Relaxed structures from a DFT study of these cases:
- the reaction Al* + 3 F* → Al vacancy + AlF3(g) at a top Al atom (originally bonded to 3 O and 3 F) on fluorinated α-Al2O3(0001), with 15.3 F per nm²
- the reaction Al* + 3 F* + NH3(g) → Al vacancy + AlF3(NH3)(g) at a top Al atom (originally bonded to 3 O and 3 F) on fluorinated α-Al2O3(0001), with 15.3 F per nm²

They can include metastable forms and reference structures, such as a clean host or a free molecule. Learned potentials proposed many of the starting structures, and made any amorphous part.

A slab (Al42F42H3NO42), relaxed in r2SCAN+rVV10 with the first 28 atoms held:
130
Lattice="12.5758 0 0 -6.2879 10.891 0 0 0 25" pbc="T T F"
F 10.91 0.639 6
F 1.387 1.123 6.001
F 3.873 1.349 6.001
F 6.419 2.195 6.001
F 9.472 2.679 6
F -0.618 2.905 6
F 1.928 3.751 6
F 4.981 4.235 6
F 7.466 4.461 6
F -2.563 5.307 6
F 0.489 5.791 6
F 2.975 6.017 6
F 5.521 6.863 6
F -4.002 7.347 6
F -1.516 7.573 6
F 1.03 8.419 6.001
F 4.082 8.903 6
F 6.568 9.129 6
F -3.462 9.975 6
F -0.409 10.459 6
F 2.077 10.684 6
Al 5.391 1.038 6.824
Al 0.899 2.593 6.824
Al 8.984 4.149 6.824
Al 4.492 5.705 6.824
Al 0.001 7.261 6.824
Al -4.491 8.817 6.824
Al 3.594 10.373 6.824
Al 2.694 0.518 7.153
Al 10.782 2.073 7.154
Al 6.289 3.631 7.152
Al 1.797 5.186 7.152
Al -2.694 6.742 7.152
Al 5.391 8.3 7.154
Al 0.899 9.854 7.152
O 4.281 0.077 8.065
O 6.779 0.557 8.065
O 9.605 0.925 8.066
O -0.211 1.631 8.069
O 2.287 2.112 8.066
O 5.114 2.48 8.066
O 7.872 3.189 8.066
O 10.371 3.669 8.065
O 0.623 4.037 8.064
O 3.382 4.743 8.065
O 5.88 5.223 8.066
O 8.706 5.592 8.066
O -1.11 6.3 8.066
O 1.388 6.78 8.065
O 4.215 7.146 8.065
O 6.974 7.856 8.066
O -3.103 8.334 8.064
O -0.277 8.703 8.065
O 2.482 9.412 8.064
O 4.982 9.892 8.07
O -4.769 10.259 8.07
Al 0.001 0 8.905
Al 8.086 1.557 8.878
Al 3.593 3.111 8.879
Al -0.896 4.666 8.877
Al 7.186 6.224 8.879
Al 2.695 7.781 8.878
Al -1.797 9.336 8.877
Al 5.393 1.038 9.425
Al 0.898 2.589 9.427
Al 8.984 4.152 9.425
Al 4.49 5.704 9.424
Al 0 7.261 9.424
Al -4.493 8.82 9.426
Al 3.598 10.373 9.426
O 8.364 0.113 10.243
O 11.189 0.481 10.249
O 1.112 0.962 10.248
O 3.872 1.669 10.24
O 6.698 2.038 10.243
O 9.196 2.519 10.24
O -0.624 3.232 10.233
O 2.205 3.592 10.242
O 4.705 4.073 10.243
O 7.463 4.781 10.243
O -2.288 5.154 10.241
O 0.214 5.63 10.242
O 2.97 6.332 10.241
O 5.798 6.705 10.24
O 8.298 7.187 10.243
O -1.518 7.892 10.242
O 1.307 8.261 10.241
O 3.802 8.734 10.234
O 6.566 9.449 10.248
O -3.175 9.817 10.233
O -0.679 10.297 10.241
Al 2.698 0.516 11.152
Al 10.782 2.079 11.152
Al 6.289 3.631 11.162
Al 1.796 5.184 11.161
Al -2.695 6.746 11.162
Al 5.387 8.298 11.151
Al 0.903 9.854 11.161
Al 0 0 11.532
Al 8.089 1.557 11.474
Al 3.593 3.109 11.474
Al -0.901 4.672 11.471
Al 7.185 6.227 11.474
Al 2.695 7.775 11.471
Al -1.791 9.337 11.471
F 7.063 0.4 12.313
F 9.603 1.248 12.312
F -0.477 1.51 12.287
F 2.568 1.952 12.312
F 5.108 2.8 12.312
F 7.6 3.024 12.312
F -1.934 3.521 12.305
F 0.613 4.354 12.31
F 3.104 4.575 12.313
F 6.16 5.07 12.313
F 8.7 5.917 12.314
F -1.385 6.138 12.312
F 1.666 6.622 12.312
F 4.208 7.455 12.304
F 6.695 7.693 12.312
F -2.822 8.185 12.311
F -0.278 9.023 12.312
F 2.212 9.244 12.31
F 5.22 9.722 12.287
F -4.741 10.55 12.287
F -2.271 10.808 12.304
N -0.001 0.003 14.738
H 11.648 0.161 15.115
H 0.596 0.728 15.119
H 6.614 10.015 15.122
